Relaxed structures: I4/mmm NbGa3(112) on P63/mmc AuSn(0001)

3 cells of NbGa3(112) on 5 of AuSn(0001), with [1-31] along [1-100]; the film is strained by +2.8% and −3.2% in the plane and +0.1% along its normal. The learned potential PET-MAD placed the film on the substrate, for up to three pairs of terminations. DFT then relaxed up to 6 Å on each side of the interface, with the rest of the substrate held and the rest of the film rigid, and the same atoms of each slab alone.

The interface (25 Au, 54 Ga, 18 Nb and 25 Sn atoms), relaxed in r2SCAN+rVV10:
122
Lattice="0 7.5072 0 -10.8357 -3.7536 0 0 0 40.32" pbc="T T F"
Sn -8.675 -2.502 7.015
Sn -6.508 1.251 7.015
Sn -2.174 1.251 7.015
Sn -4.341 5.005 7.015
Sn -0.007 5.005 7.015
Au -8.675 0 8.201
Au -4.34 0 8.201
Au -0.006 0 8.201
Au -6.508 3.754 8.201
Au -2.173 3.754 8.201
Sn -6.504 -1.251 9.649
Sn -8.671 2.502 9.649
Sn -4.337 2.502 9.649
Sn -0.003 2.502 9.649
Sn -2.17 6.256 9.649
Au -8.671 -0.001 11.079
Au -4.337 -0.001 11.079
Au -0.003 -0.001 11.079
Au -6.504 3.753 11.079
Au -2.17 3.753 11.079
Sn -8.669 -2.502 12.487
Sn -6.501 1.251 12.487
Sn -2.167 1.251 12.487
Sn -4.334 5.005 12.487
Sn 0 5.005 12.487
Au -8.669 0 13.883
Au -4.334 0 13.883
Au 0 0 13.883
Au -6.501 3.754 13.883
Au -2.167 3.754 13.883
Sn -10.773 -1.281 15.202
Sn -6.524 -1.174 15.181
Sn -8.733 2.537 15.273
Sn -4.249 2.477 15.28
Sn -2.192 6.274 15.271
Au -6.493 3.858 16.57
Au -8.733 0.181 16.703
Au -1.757 3.801 16.731
Au -4.298 0.104 16.786
Au -0.342 0.205 16.821
Sn -4.15 4.919 17.604
Sn -8.706 -2.418 17.777
Sn -6.517 1.372 17.925
Sn -10.794 0.924 18.6
Sn -2.393 0.822 18.7
Au -5.771 -1.023 19.067
Au -10.252 3.47 19.342
Au -6.507 3.731 19.302
Au -2.675 3.513 19.369
Au -8.455 -0.216 19.493
Ga -8.302 3.497 21.149
Ga -4.712 -0.162 21.208
Ga -0.971 3.421 21.242
Ga -5.527 2.573 21.421
Ga -3.894 4.549 21.394
Ga -1.997 6.325 21.444
Ga -0.296 0.698 21.529
Nb -10.14 1.622 21.542
Nb -6.542 -2.071 21.587
Ga -9.197 -1.3 21.631
Ga -7.416 0.778 21.588
Nb -2.862 1.601 21.565
Nb -3.773 -1.216 23.747
Nb -0.146 2.532 23.744
Nb -7.369 2.553 23.736
Ga -10.047 3.438 23.73
Ga -2.832 3.468 23.687
Ga -5.479 4.317 23.725
Ga -1.037 5.318 23.74
Ga -8.225 -2.197 23.838
Ga -6.431 -0.298 23.778
Ga -9.121 0.608 23.765
Ga -1.901 0.587 23.777
Ga -4.631 1.567 23.774
Ga -10.006 -2.251 26.031
Ga -5.475 -1.317 26.047
Ga -6.391 1.506 26.025
Ga -9.103 2.442 26.042
Ga -1.884 2.446 26.033
Ga -2.772 5.245 26.014
Nb -8.189 -0.379 26.064
Ga -3.673 0.556 26.058
Nb -4.575 3.372 26.052
Ga -7.271 4.308 26.076
Ga -0.064 4.313 26.052
Nb -0.962 7.12 26.053
Ga -7.218 -1.398 28.328
Ga -9.924 -0.457 28.323
Ga -2.7 -0.457 28.323
Nb -5.41 0.477 28.327
Ga -8.119 1.41 28.334
Ga -0.895 1.41 28.334
Ga -10.83 2.356 28.328
Ga -3.606 2.355 28.328
Ga -6.312 3.297 28.323
Nb -9.022 4.231 28.327
Nb -1.798 4.231 28.327
Ga -4.507 5.164 28.334
Ga -10.792 -3.381 30.643
Ga -8.966 -1.487 30.633
Ga -4.521 -0.494 30.611
Ga -7.18 0.373 30.643
Nb -9.852 1.292 30.598
Nb -2.628 1.292 30.598
Ga -5.354 2.267 30.633
Ga -8.133 3.26 30.611
Ga -0.909 3.26 30.611
Ga -3.568 4.127 30.643
Nb -6.24 5.046 30.598
Ga -1.742 6.02 30.633
Nb -10.723 -1.591 32.741
Nb -7.111 2.163 32.741
Nb -3.499 5.916 32.741
Ga -8.019 -2.555 32.908
Ga -6.156 -0.652 32.939
Ga -4.407 1.199 32.908
Ga -9.768 3.102 32.939
Ga -2.544 3.102 32.939
Ga -0.795 4.952 32.908
Ga -8.9 0.267 33.331
Ga -1.676 0.267 33.331
Ga -5.288 4.02 33.331

The strained slab of I4/mmm NbGa3(112) alone (54 Ga and 18 Nb atoms), relaxed in r2SCAN+rVV10:
72
Lattice="0 7.5072 0 -10.8357 -3.7536 0 0 0 25.6" pbc="T T F"
Ga -4.671 -0.32 6.706
Ga -8.283 3.435 6.708
Ga -1.069 3.444 6.713
Ga -9.198 -1.165 7.042
Ga -7.441 0.669 7.02
Ga -0.218 0.67 7.023
Ga -5.581 2.586 7.04
Ga -3.833 4.43 7.017
Ga -1.971 6.339 7.041
Nb -6.488 -2.174 7.217
Nb -10.097 1.579 7.22
Nb -2.875 1.576 7.219
Ga -8.237 -2.245 9.334
Ga -6.419 -0.35 9.308
Ga -9.056 0.498 9.344
Ga -1.832 0.498 9.345
Ga -4.625 1.508 9.335
Ga -10.03 3.403 9.309
Ga -2.808 3.405 9.306
Ga -5.445 4.253 9.342
Ga -1.013 5.262 9.336
Nb -3.745 -1.272 9.373
Nb -7.358 2.482 9.372
Nb -0.135 2.483 9.37
Ga -9.983 -2.321 11.617
Ga -5.486 -1.365 11.633
Ga -3.665 0.508 11.638
Ga -6.371 1.432 11.617
Ga -9.098 2.388 11.633
Ga -1.875 2.388 11.632
Ga -7.277 4.262 11.638
Ga -0.053 4.262 11.638
Ga -2.759 5.186 11.618
Nb -8.19 -0.43 11.679
Nb -4.579 3.324 11.678
Nb -0.966 7.077 11.68
Ga -7.22 -1.443 13.931
Ga -9.926 -0.501 13.927
Ga -2.702 -0.501 13.927
Nb -5.412 0.433 13.931
Ga -8.121 1.366 13.938
Ga -0.897 1.366 13.938
Ga -10.832 2.311 13.931
Ga -3.608 2.311 13.931
Ga -6.314 3.252 13.927
Nb -9.024 4.186 13.931
Nb -1.8 4.186 13.931
Ga -4.509 5.119 13.938
Ga -10.794 -3.425 16.246
Ga -8.968 -1.531 16.237
Ga -4.523 -0.538 16.215
Ga -7.182 0.328 16.246
Nb -9.854 1.248 16.202
Nb -2.63 1.247 16.202
Ga -5.356 2.222 16.237
Ga -8.135 3.215 16.215
Ga -0.911 3.215 16.215
Ga -3.57 4.082 16.246
Nb -6.242 5.001 16.202
Ga -1.744 5.976 16.237
Nb -10.725 -1.635 18.345
Nb -7.113 2.118 18.345
Nb -3.501 5.872 18.345
Ga -8.021 -2.599 18.512
Ga -6.158 -0.696 18.543
Ga -4.409 1.154 18.512
Ga -9.77 3.057 18.543
Ga -2.546 3.057 18.543
Ga -0.797 4.908 18.512
Ga -8.902 0.222 18.935
Ga -1.678 0.222 18.935
Ga -5.29 3.976 18.935

The interface (25 Au, 54 Ga, 18 Nb and 25 Sn atoms), relaxed in r2SCAN+rVV10:
122
Lattice="0 7.5072 0 -10.8357 -3.7536 0 0 0 40.32" pbc="T T F"
Au -8.675 -0.011 6.792
Au -4.34 -0.011 6.792
Au -6.508 3.743 6.792
Au -2.173 3.743 6.792
Au -0.006 7.496 6.792
Sn -8.673 -2.51 7.964
Sn -6.506 1.244 7.964
Sn -2.172 1.244 7.964
Sn -4.339 4.998 7.964
Sn -0.005 4.998 7.964
Au -10.833 -3.75 9.602
Au -8.666 0.003 9.602
Au -4.332 0.003 9.602
Au -6.499 3.757 9.602
Au -2.164 3.757 9.602
Sn -10.834 -1.25 10.961
Sn -6.499 -1.25 10.961
Sn -8.666 2.504 10.961
Sn -4.332 2.504 10.961
Sn -2.165 6.258 10.961
Au -8.669 0 12.401
Au -4.334 0 12.401
Au 0 0 12.401
Au -6.501 3.754 12.401
Au -2.167 3.754 12.401
Sn -8.669 -2.502 13.797
Sn -6.501 1.251 13.797
Sn -2.167 1.251 13.797
Sn -4.334 5.005 13.797
Sn 0 5.005 13.797
Au -8.705 -0.026 15.166
Au -4.386 -0.005 15.167
Au -10.819 3.749 15.209
Au -2.188 3.723 15.215
Au -6.508 3.685 15.252
Sn -6.507 -1.323 16.533
Sn -2.165 6.249 16.522
Sn -0.07 2.492 16.644
Sn -8.687 2.461 16.669
Sn -4.336 2.529 16.699
Au -4.292 -0.021 17.947
Au -8.665 -0.084 17.959
Au -0.052 0.002 18.056
Au -2.179 3.856 18.11
Au -6.542 3.745 18.168
Sn -6.501 1.152 19.09
Sn -10.755 1.243 19.209
Sn -2.21 1.3 19.217
Sn -4.394 5.075 19.262
Sn -8.662 -2.472 19.36
Ga -7.886 -0.636 21.391
Ga -4.434 2.848 21.448
Ga -0.817 6.725 21.434
Ga -10.738 -1.732 21.681
Ga -5.25 0.08 21.653
Ga -7.204 1.985 21.664
Ga -1.7 3.812 21.711
Nb -6.202 4.787 21.683
Ga -8.969 3.749 21.752
Ga -3.412 5.799 21.769
Nb -9.878 1.051 21.892
Nb -2.596 1.068 21.932
Ga -7.977 -2.599 23.904
Ga -5.214 -1.635 23.935
Ga -6.159 3.027 23.94
Nb -10.697 -3.582 24.002
Ga -9.766 -0.749 23.986
Nb -7.082 0.175 23.999
Ga -4.39 1.145 24.008
Ga -8.838 2.099 24.05
Ga -1.574 2.149 24.037
Nb -3.476 3.938 23.995
Ga -0.765 4.896 24.003
Ga -2.538 -0.729 24.054
Ga -9.697 -2.534 26.254
Ga -6.996 -1.611 26.27
Nb -4.302 -0.674 26.303
Ga -8.816 0.264 26.291
Ga -1.588 0.275 26.307
Ga -6.099 1.208 26.267
Ga -10.617 2.148 26.298
Ga -3.392 2.148 26.296
Nb -7.893 3.097 26.297
Nb -0.679 3.087 26.331
Ga -5.21 4.024 26.265
Ga -2.5 4.955 26.275
Nb -8.741 -1.529 28.572
Ga -6.03 -0.595 28.568
Ga -10.548 0.346 28.573
Ga -3.325 0.346 28.573
Ga -7.837 1.292 28.579
Ga -0.613 1.292 28.579
Nb -5.129 2.224 28.572
Ga -9.642 3.159 28.568
Ga -2.418 3.159 28.568
Ga -6.936 4.1 28.573
Ga -4.225 5.045 28.579
Nb -1.517 5.978 28.572
Nb -9.57 1.41 30.843
Nb -2.346 1.41 30.843
Nb -5.958 5.163 30.843
Ga -10.51 -1.425 30.888
Ga -7.851 -0.558 30.856
Ga -5.072 0.435 30.878
Ga -6.898 2.329 30.888
Ga -4.239 3.196 30.856
Ga -8.684 4.188 30.878
Ga -1.46 4.189 30.878
Ga -3.286 6.082 30.888
Ga -0.627 6.949 30.856
Nb -10.441 -3.215 32.986
Nb -6.829 0.539 32.986
Nb -3.217 4.293 32.986
Ga -7.737 -2.251 33.154
Ga -9.486 -0.4 33.184
Ga -2.262 -0.4 33.184
Ga -4.125 1.503 33.154
Ga -5.874 3.354 33.184
Ga -0.513 5.256 33.154
Ga -5.006 -1.318 33.577
Ga -8.618 2.435 33.577
Ga -1.394 2.435 33.577
